Relaxed structures from a DFT study of a free-standing (-111) film of 6 cation layers cut from monoclinic (P21/c) ZrO2; bare, doped with 1 Si for Zr per 44 Å² cell

They can include metastable forms, forms that only their symmetry keeps from distorting, and reference structures, such as a clean host or a free molecule. Many lattices were held, and may come from another functional. Learned potentials proposed many of the starting structures, and made any amorphous part.

A film (48 O, 1 Si and 23 Zr atoms), relaxed in r2SCAN+rVV10:
72
Lattice="6.7597 0 0 3.2553 6.5656 0 0 0 32.3" pbc="T T F"
O 8.546 4.473 7.015
O 5.56 3.606 7.451
O 0.285 0.251 7.553
O 3.389 2.438 7.925
Zr 3.555 4.564 7.899
O 4.021 0.056 8.173
Zr 5.402 1.652 8.171
Zr 2.07 0.941 8.45
Zr 7.174 4.556 8.441
O 7.367 2.391 8.966
O 5.168 5.515 9.16
O 2.365 4.67 9.509
O 5.149 1.941 10.143
O 2.359 1.213 10.53
O 6.919 4.344 10.748
Zr 7.126 2.148 11.078
O 0.171 0.094 11.222
Zr 5.396 5.718 11.309
Zr 8.874 5.09 11.503
O 4.078 4.173 11.627
Zr 3.861 2.147 11.775
O 7.366 6.509 12.087
O 1.888 3.051 12.285
O 5.809 2.286 12.651
O 5.179 6.142 13.34
O 9.116 5.34 13.718
O 3.634 1.919 13.917
Zr 7.128 6.266 14.237
O 6.927 4.23 14.401
Zr 2.126 3.329 14.509
Zr 5.616 2.659 14.672
O 7.57 1.761 14.764
Zr 3.87 6.291 14.92
O 4.114 4.075 15.267
O 5.384 0.645 15.449
O 5.825 6.438 15.823
O 1.926 3.687 16.513
O 5.87 2.911 16.894
O 3.64 6.065 17.076
Zr 3.879 3.848 17.418
O 3.689 1.817 17.629
Zr 5.642 0.905 17.686
Zr 2.373 0.232 17.829
O 7.573 5.903 17.91
Zr 7.378 3.871 18.098
O 0.873 1.644 18.439
O 5.393 4.789 18.616
O 2.556 4.077 18.977
O 5.489 1.191 19.723
O 2.6 0.476 20.062
O 7.144 3.6 20.237
Zr 7.43 1.381 20.576
Zr 5.65 4.992 20.858
O 3.729 5.932 20.913
O 4.306 3.433 20.98
Zr 2.346 4.385 21.011
Zr 4.118 1.426 21.267
O 7.592 5.807 21.563
O 2.15 2.379 21.739
O 6.098 1.581 22.254
O 5.604 4.835 22.907
O 2.38 4.507 23.196
O 3.815 1.132 23.326
O 1.325 0.644 23.655
Si 6.617 1.358 23.806
Zr 7.411 5.725 23.796
Zr 2.411 2.543 23.942
O 7.15 2.776 24.423
Zr 4.361 5.214 24.46
O 5.897 0.147 24.647
O 3.674 3.467 25.156
O 6.115 5.611 25.285

A film (48 O, 1 Si and 23 Zr atoms), relaxed in r2SCAN+rVV10:
72
Lattice="6.7597 0 0 3.2553 6.5656 0 0 0 32" pbc="T T F"
O 8.587 4.272 7.023
O 5.603 3.4 7.459
O 0.33 0.038 7.556
O 3.432 2.217 7.893
Zr 3.598 4.351 7.904
Zr 5.446 1.441 8.173
O 7.329 6.411 8.21
Zr 2.114 0.735 8.453
Zr 7.216 4.342 8.452
O 7.409 2.18 8.965
O 5.211 5.306 9.167
O 2.419 4.424 9.521
O 5.187 1.765 10.143
O 2.4 1.018 10.531
O 6.962 4.136 10.753
Zr 7.17 1.943 11.082
O 3.465 6.45 11.185
Zr 5.439 5.516 11.31
Zr 8.915 4.891 11.507
O 4.132 3.977 11.677
Zr 3.903 1.943 11.778
O 7.403 6.309 12.075
O 1.932 2.85 12.293
O 5.86 2.034 12.661
O 5.211 6.024 13.331
O 9.152 5.173 13.71
O 3.672 1.729 13.924
Zr 7.168 6.085 14.236
O 6.956 4.034 14.301
Zr 2.16 3.151 14.509
Zr 5.646 2.493 14.667
O 0.868 1.595 14.865
Zr 3.908 6.105 14.908
O 4.134 3.904 15.235
O 5.428 0.469 15.446
O 5.882 6.135 15.835
O 1.931 3.7 16.49
O 5.883 2.815 16.86
O 3.672 5.915 17.07
O 3.683 1.648 17.382
Zr 3.903 3.705 17.412
Zr 5.667 0.767 17.64
Zr 2.374 0.12 17.804
Zr 7.374 3.739 18.071
O 7.638 5.803 18.093
O 0.871 1.555 18.366
O 5.411 4.673 18.63
O 2.599 3.659 18.996
O 5.419 1.523 19.563
O 2.612 0.503 19.962
O 7.17 3.643 20.244
O 3.511 5.946 20.229
Zr 0.674 1.347 20.539
Zr 2.295 4.461 20.883
Zr 5.628 5.035 20.853
Zr 4.088 1.51 21.065
O 4.265 3.601 21.217
O 7.599 5.972 21.525
O 2.176 2.413 21.777
O 6.057 1.577 22.04
O 4.83 6.286 22.376
O 6.312 4.186 22.968
O 2.351 4.481 23.112
O 3.797 1.415 23.279
Si 2.659 2.777 23.504
Zr 7.412 5.894 23.665
Zr 5.98 2.375 23.813
Zr 4.164 5.563 24.061
O 1.275 2.344 24.282
O 4.05 3.441 24.416
O 5.989 0.179 24.472
O 5.926 5.859 24.977

A film (48 O, 1 Si and 23 Zr atoms), relaxed in r2SCAN+rVV10:
72
Lattice="6.7597 0 0 3.2553 6.5656 0 0 0 32.1" pbc="T T F"
O 8.557 4.332 6.977
O 5.572 3.461 7.411
O 0.297 0.101 7.513
O 3.401 2.283 7.859
Zr 3.568 4.414 7.859
Zr 5.414 1.504 8.131
O 7.296 6.473 8.159
Zr 2.083 0.796 8.407
Zr 7.186 4.405 8.404
O 7.378 2.243 8.921
O 5.18 5.368 9.12
O 2.386 4.494 9.474
O 5.156 1.823 10.1
O 2.369 1.077 10.486
O 6.93 4.199 10.708
Zr 7.138 2.006 11.038
O 3.434 6.514 11.147
Zr 5.407 5.578 11.263
Zr 8.885 4.951 11.461
O 4.098 4.038 11.621
Zr 3.87 2.006 11.734
O 7.373 6.371 12.032
O 1.9 2.911 12.247
O 5.825 2.107 12.615
O 5.181 6.065 13.286
O 9.123 5.225 13.668
O 3.641 1.789 13.879
Zr 7.138 6.141 14.189
O 6.929 4.095 14.28
Zr 2.131 3.207 14.468
Zr 5.619 2.547 14.622
O 0.832 1.647 14.793
Zr 3.881 6.163 14.865
O 4.111 3.958 15.201
O 5.396 0.525 15.399
O 5.845 6.219 15.781
O 1.91 3.695 16.456
O 5.867 2.843 16.828
O 3.644 5.963 17.034
O 3.661 1.7 17.405
Zr 3.878 3.75 17.369
Zr 5.637 0.818 17.595
Zr 2.364 0.137 17.768
Zr 7.362 3.787 18.049
O 7.603 5.829 17.96
O 0.862 1.576 18.355
O 5.385 4.689 18.588
O 2.577 3.806 18.958
O 5.402 1.415 19.571
O 2.635 0.407 19.933
O 7.137 3.661 20.214
Zr 0.665 1.338 20.48
O 3.599 5.889 20.467
Zr 5.626 5.014 20.846
Zr 2.313 4.346 20.936
Zr 4.076 1.453 21.097
O 4.32 3.522 21.203
O 2.159 2.315 21.53
O 7.636 5.9 21.601
O 6.106 1.532 22.075
O 5.109 6.126 22.594
O 6.467 4.05 23.177
O 2.517 4.301 23.209
O 3.835 1.485 23.332
Zr 7.364 5.84 23.714
Zr 6.107 2.246 23.877
Si 2.841 2.764 23.874
Zr 4.232 5.498 24.211
O 1.412 2.207 24.42
O 6.013 0.086 24.501
O 4.16 3.39 24.762
O 5.979 5.856 25.123

A film (48 O, 1 Si and 23 Zr atoms), relaxed in r2SCAN+rVV10:
72
Lattice="6.7597 0 0 3.2553 6.5656 0 0 0 32.2" pbc="T T F"
O 8.483 4.58 7.003
O 5.493 3.724 7.443
O 0.22 0.376 7.543
Zr 3.488 4.692 7.892
O 3.323 2.575 7.964
O 3.94 0.18 8.111
Zr 5.332 1.774 8.166
Zr 2.004 1.061 8.442
Zr 7.108 4.682 8.426
O 7.301 2.513 8.965
O 5.103 5.637 9.151
O 9.044 4.844 9.492
O 5.086 2.019 10.141
O 2.292 1.318 10.527
O 6.853 4.459 10.739
Zr 7.058 2.259 11.075
O 0.111 0.212 11.265
Zr 5.329 5.825 11.303
Zr 8.807 5.198 11.499
O 4 4.276 11.569
Zr 3.791 2.258 11.772
O 4.046 0.051 12.098
O 1.82 3.162 12.281
O 5.732 2.443 12.638
O 5.122 6.168 13.344
O 9.056 5.414 13.725
O 3.57 2.022 13.91
Zr 7.063 6.355 14.238
Zr 2.054 3.419 14.529
O 6.867 4.33 14.475
O 7.494 1.841 14.678
Zr 5.555 2.739 14.667
Zr 3.813 6.385 14.914
O 4.049 4.149 15.307
O 5.326 0.731 15.437
O 2.497 0.063 15.801
O 1.847 3.685 16.553
O 5.849 2.915 16.891
O 3.582 6.167 17.065
Zr 3.803 3.884 17.417
Zr 5.612 0.945 17.68
O 3.694 1.882 17.748
Zr 2.339 0.276 17.836
O 7.519 5.941 17.773
Zr 7.249 3.965 18.133
O 5.315 4.846 18.442
O 7.59 1.734 18.577
O 2.437 4.114 19.036
O 5.607 0.801 19.765
O 2.711 0.521 19.994
O 6.827 3.965 20.379
Zr 0.765 1.131 20.604
O 4.137 5.616 20.889
O 4.361 3.224 20.972
Zr 2.372 4.297 21.023
Si 5.41 4.467 21.116
Zr 4.203 1.125 21.222
O 2.132 2.302 21.766
O 8.034 5.777 21.804
O 6.208 1.641 22.149
O 5.714 4.834 22.699
O 2.788 4.361 23.187
O 3.997 0.97 23.362
Zr 2.587 2.415 23.875
Zr 7.593 5.347 23.88
O 1.25 0.815 24.005
Zr 6.024 1.736 24.111
Zr 4.374 5.336 24.322
O 7.489 3.271 24.413
O 4.399 3.101 24.77
O 9.157 6.329 24.856
O 6.101 5.536 25.197

A film (48 O, 1 Si and 23 Zr atoms), relaxed in r2SCAN+rVV10:
72
Lattice="6.7597 0 0 3.2553 6.5656 0 0 0 32.3" pbc="T T F"
O 8.523 4.415 7.021
O 5.536 3.551 7.456
O 0.261 0.198 7.56
O 3.366 2.388 7.942
Zr 3.53 4.511 7.907
O 3.995 0.002 8.164
Zr 5.378 1.597 8.174
Zr 7.148 4.501 8.447
Zr 2.048 0.887 8.456
O 7.344 2.339 8.971
O 5.146 5.461 9.167
O 2.338 4.627 9.515
O 5.127 1.882 10.148
O 2.336 1.159 10.536
O 6.896 4.289 10.755
Zr 7.105 2.095 11.083
O 0.151 0.042 11.232
Zr 5.375 5.663 11.32
Zr 8.852 5.041 11.51
O 4.055 4.119 11.633
Zr 3.841 2.09 11.78
O 7.343 6.454 12.094
O 1.868 2.999 12.289
O 5.786 2.233 12.655
O 5.159 6.083 13.35
O 9.089 5.297 13.732
O 3.615 1.857 13.923
Zr 7.101 6.211 14.252
O 6.906 4.172 14.413
Zr 2.106 3.274 14.504
Zr 5.596 2.598 14.678
O 7.546 1.702 14.758
Zr 3.847 6.238 14.937
O 4.097 4.021 15.256
O 5.355 0.592 15.496
O 5.801 6.368 15.835
O 1.917 3.607 16.504
O 5.838 2.845 16.896
O 3.598 6.009 17.083
Zr 3.865 3.797 17.406
O 3.672 1.754 17.634
Zr 5.577 0.845 17.719
Zr 2.335 0.178 17.853
O 7.562 5.849 17.93
Zr 7.348 3.817 18.069
O 0.78 1.564 18.437
O 5.37 4.737 18.588
O 2.566 4.003 18.965
O 2.59 0.398 19.999
O 5.366 1.16 19.95
O 7.123 3.555 20.117
Zr 0.808 1.355 20.535
Zr 5.742 5.05 20.815
O 3.735 5.914 20.9
Zr 2.38 4.345 20.978
O 4.367 3.34 21.056
Si 4.794 1.8 21.361
O 7.618 5.47 21.686
O 2.017 2.455 21.777
O 6.266 1.891 22.142
O 4.056 1.251 22.775
O 5.478 5.175 22.859
O 2.701 4.519 23.247
Zr 2.548 2.511 23.743
Zr 7.43 5.392 23.827
O 1.205 0.992 24.173
Zr 5.949 1.904 24.155
O 7.409 3.404 24.354
Zr 4.286 5.528 24.393
O 4.319 3.048 24.757
O 8.938 6.558 24.774
O 6.041 5.635 25.279

A film (48 O, 1 Si and 23 Zr atoms), relaxed in r2SCAN+rVV10:
72
Lattice="6.7597 0 0 3.2553 6.5656 0 0 0 32.1" pbc="T T F"
O 8.484 4.502 6.981
O 5.495 3.646 7.422
O 0.222 0.303 7.523
Zr 3.49 4.617 7.868
O 3.326 2.502 7.954
O 3.943 0.105 8.093
Zr 5.336 1.697 8.152
Zr 2.006 0.989 8.423
Zr 7.108 4.606 8.406
O 7.304 2.439 8.949
O 5.106 5.562 9.127
O 9.045 4.774 9.468
O 5.094 1.939 10.128
O 2.296 1.242 10.509
O 6.859 4.381 10.719
Zr 7.062 2.183 11.062
O 0.116 0.135 11.252
Zr 5.336 5.749 11.277
O 4.004 4.197 11.535
Zr 8.816 5.116 11.475
Zr 3.797 2.183 11.759
O 7.312 6.539 12.074
O 1.825 3.083 12.271
O 5.74 2.377 12.629
O 5.131 6.076 13.316
O 9.063 5.328 13.702
O 3.572 1.943 13.889
Zr 7.077 6.273 14.201
Zr 2.071 3.333 14.531
O 6.893 4.251 14.487
O 7.504 1.767 14.704
Zr 5.555 2.678 14.664
Zr 3.813 6.293 14.886
O 4.052 4.067 15.296
O 5.329 0.664 15.395
O 5.755 6.533 15.752
O 1.92 3.591 16.581
O 5.794 2.895 16.895
O 3.576 6.023 17.018
Zr 3.813 3.823 17.467
Zr 5.602 0.866 17.627
O 3.649 1.818 17.712
O 7.518 5.855 17.74
Zr 2.337 0.211 17.753
Zr 7.324 3.849 18.118
O 0.858 1.589 18.353
O 5.326 4.817 18.536
O 2.406 4.148 19.263
O 5.438 1.029 19.625
O 2.635 0.369 19.992
O 6.773 3.332 20.032
Zr 7.416 1.372 20.472
Zr 5.697 4.91 20.702
O 3.69 5.894 20.782
O 4.109 3.478 20.926
Si 2.648 4.607 20.973
Zr 4.112 1.415 21.093
O 7.831 5.374 21.295
O 2.112 2.184 21.688
O 6.061 1.68 22.057
O 5.559 5.214 22.674
O 2.704 4.465 22.801
O 3.934 0.957 23.156
Zr 2.463 2.461 23.663
Zr 7.463 5.369 23.663
Zr 5.911 1.745 24.014
O 1.152 0.931 24.128
O 7.37 3.348 24.121
Zr 4.318 5.393 24.249
O 4.267 3.156 24.563
O 9.037 6.32 24.674
O 6.057 5.527 25.119

A film (48 O, 1 Si and 23 Zr atoms), relaxed in r2SCAN+rVV10:
72
Lattice="6.7597 0 0 3.2553 6.5656 0 0 0 32.3" pbc="T T F"
O 8.452 4.523 6.995
O 5.455 3.686 7.437
O 0.187 0.347 7.533
Zr 3.451 4.664 7.887
O 3.889 0.149 8.047
O 3.293 2.559 8.032
Zr 5.296 1.736 8.161
Zr 1.97 1.025 8.438
Zr 7.067 4.655 8.414
O 7.269 2.482 8.966
O 5.069 5.608 9.15
O 8.993 4.885 9.472
O 5.066 1.919 10.141
O 2.262 1.262 10.527
O 6.819 4.428 10.721
Zr 7.027 2.218 11.07
O 0.097 0.18 11.344
Zr 5.301 5.784 11.314
O 3.958 4.234 11.502
Zr 8.775 5.154 11.486
Zr 3.758 2.222 11.763
O 7.275 6.565 12.117
O 1.792 3.133 12.25
O 5.691 2.482 12.612
O 5.134 6.034 13.388
O 9.014 5.345 13.721
O 3.531 1.95 13.873
Zr 7.04 6.294 14.235
Zr 2.045 3.337 14.539
O 7.466 1.76 14.563
Zr 5.544 2.686 14.646
O 6.87 4.297 14.589
Zr 3.744 6.314 14.89
O 4.091 4.067 15.262
O 5.271 0.709 15.378
O 2.403 0.134 15.933
O 1.881 3.505 16.524
O 5.968 2.778 16.908
O 3.282 5.865 16.852
Zr 3.897 3.927 17.43
Si 2.685 0.566 17.506
Zr 5.7 0.818 17.627
O 3.718 1.835 17.612
O 7.236 6.032 17.778
Zr 7.342 3.947 18.05
O 1.277 1.086 18.246
O 5.377 4.588 18.649
O 2.511 4.249 18.899
O 5.671 0.963 19.607
O 7.264 3.327 20.072
O 2.773 0.251 20.201
Zr 0.858 1.117 20.496
Zr 5.756 4.795 20.802
O 4.396 3.189 20.898
O 3.83 5.724 20.887
Zr 2.47 4.164 20.998
Zr 4.3 1.174 21.229
O 7.736 5.474 21.572
O 2.25 2.156 21.777
O 6.267 1.461 22.118
O 5.58 4.965 22.843
O 2.724 4.329 23.168
O 4.043 0.887 23.299
Zr 2.578 2.345 23.861
Zr 7.488 5.266 23.892
Zr 6.026 1.627 24.107
O 1.259 0.789 24.208
O 7.433 3.209 24.305
Zr 4.349 5.261 24.406
O 4.363 3.008 24.759
O 9.103 6.261 24.852
O 6.108 5.427 25.305

A film (48 O, 1 Si and 23 Zr atoms), relaxed in r2SCAN+rVV10:
72
Lattice="6.7597 0 0 3.2553 6.5656 0 0 0 32.3" pbc="T T F"
O 8.405 4.562 6.997
O 5.407 3.735 7.439
O 6.886 0.438 7.525
Zr 3.396 4.732 7.894
O 3.823 0.234 7.983
O 3.25 2.653 8.139
Zr 5.248 1.804 8.183
Zr 1.912 1.091 8.432
Zr 7.008 4.741 8.409
O 7.221 2.55 8.99
O 5.022 5.688 9.118
O 8.914 5.052 9.449
O 5.048 1.947 10.186
O 2.196 1.309 10.531
O 6.756 4.479 10.699
Zr 6.975 2.279 11.072
Zr 5.255 5.824 11.333
O 6.813 0.266 11.406
O 3.9 4.268 11.391
Zr 8.735 5.218 11.471
Zr 3.673 2.27 11.741
O 4.032 0.042 12.087
O 1.715 3.219 12.207
O 5.586 2.658 12.759
O 5.073 6.03 13.339
O 3.216 1.822 13.692
O 9.151 5.299 13.73
Zr 7.088 6.442 14.243
Si 5.867 3.087 14.339
O 6.905 4.353 14.432
Zr 2.124 3.342 14.466
O 7.165 1.986 14.605
Zr 3.77 6.462 14.863
O 4.465 3.611 15.078
O 5.307 0.541 15.471
O 2.449 0.186 15.721
O 2.085 3.508 16.432
O 3.691 5.869 16.9
O 5.971 2.771 17.046
Zr 4.036 3.648 17.355
Zr 5.692 0.769 17.624
O 3.767 1.669 17.701
O 7.599 5.728 17.735
Zr 2.425 0.094 17.789
Zr 7.487 3.729 18.075
O 0.947 1.442 18.401
O 5.443 4.697 18.592
O 2.679 3.917 18.926
O 5.55 0.97 19.68
O 2.695 0.324 20.036
O 7.24 3.442 20.175
Zr 0.721 1.218 20.536
Zr 5.73 4.856 20.811
O 3.787 5.775 20.79
O 4.412 3.265 21.005
Zr 2.458 4.218 20.983
Zr 4.224 1.221 21.23
O 7.686 5.579 21.566
O 2.227 2.176 21.771
O 6.191 1.5 22.16
O 5.509 5.163 22.822
O 2.678 4.406 23.15
O 3.983 0.963 23.334
Zr 2.523 2.422 23.858
Zr 7.437 5.358 23.881
Zr 5.953 1.708 24.14
O 7.356 3.298 24.228
O 1.201 0.895 24.298
Zr 4.295 5.352 24.412
O 4.307 3.1 24.762
O 9.049 6.325 24.862
O 6.056 5.477 25.303

A film (48 O, 1 Si and 23 Zr atoms), relaxed in r2SCAN+rVV10:
72
Lattice="6.7597 0 0 3.2553 6.5656 0 0 0 32.2" pbc="T T F"
O 8.493 4.489 7.02
O 0.227 0.313 7.545
O 5.494 3.657 7.455
Zr 3.489 4.633 7.915
O 3.924 0.119 8.044
O 3.333 2.53 8.058
Zr 5.334 1.706 8.17
Zr 2.009 0.988 8.448
Zr 7.106 4.628 8.436
O 7.309 2.45 8.975
O 5.11 5.579 9.172
O 9.029 4.864 9.498
O 5.108 1.878 10.15
O 2.298 1.231 10.539
O 6.854 4.393 10.737
Zr 7.071 2.186 11.07
Zr 5.339 5.747 11.345
O 0.14 0.151 11.366
O 3.993 4.2 11.538
Zr 8.805 5.139 11.518
Zr 3.793 2.177 11.765
O 7.301 6.53 12.141
O 1.823 3.103 12.264
O 5.731 2.448 12.611
O 5.176 5.997 13.423
O 9.036 5.329 13.752
O 3.56 1.902 13.866
Zr 7.052 6.266 14.315
Zr 2.09 3.306 14.505
O 7.506 1.733 14.61
Zr 5.58 2.662 14.619
O 6.908 4.255 14.621
Zr 3.8 6.283 14.944
O 4.099 4.006 15.239
O 5.31 0.726 15.391
O 5.692 6.551 16.037
O 1.931 3.442 16.504
O 3.242 5.784 16.834
O 5.865 2.843 16.972
Zr 3.885 3.814 17.381
Zr 5.708 0.806 17.587
Si 2.635 0.276 17.746
O 3.65 1.693 17.673
O 7.452 5.958 17.78
Zr 7.375 3.947 17.939
O 1.137 1.132 18.203
O 5.366 5.081 18.358
O 2.538 4.146 18.872
O 5.644 1.069 19.581
O 2.785 0.421 19.947
O 7.153 3.481 19.972
Zr 0.822 1.28 20.366
O 4.415 3.366 20.731
Zr 5.749 4.973 20.675
O 3.832 5.885 20.787
Zr 2.467 4.328 20.898
Zr 4.285 1.347 21.107
O 7.713 5.644 21.449
O 2.259 2.298 21.643
O 6.234 1.64 22.025
O 5.566 5.137 22.708
O 2.713 4.476 23.053
O 4.019 1.039 23.191
Zr 2.562 2.493 23.749
Zr 7.473 5.422 23.772
Zr 6.002 1.785 23.999
O 1.241 0.945 24.103
O 7.417 3.365 24.18
Zr 4.332 5.419 24.28
O 4.343 3.164 24.647
O 9.088 6.407 24.734
O 6.089 5.575 25.18
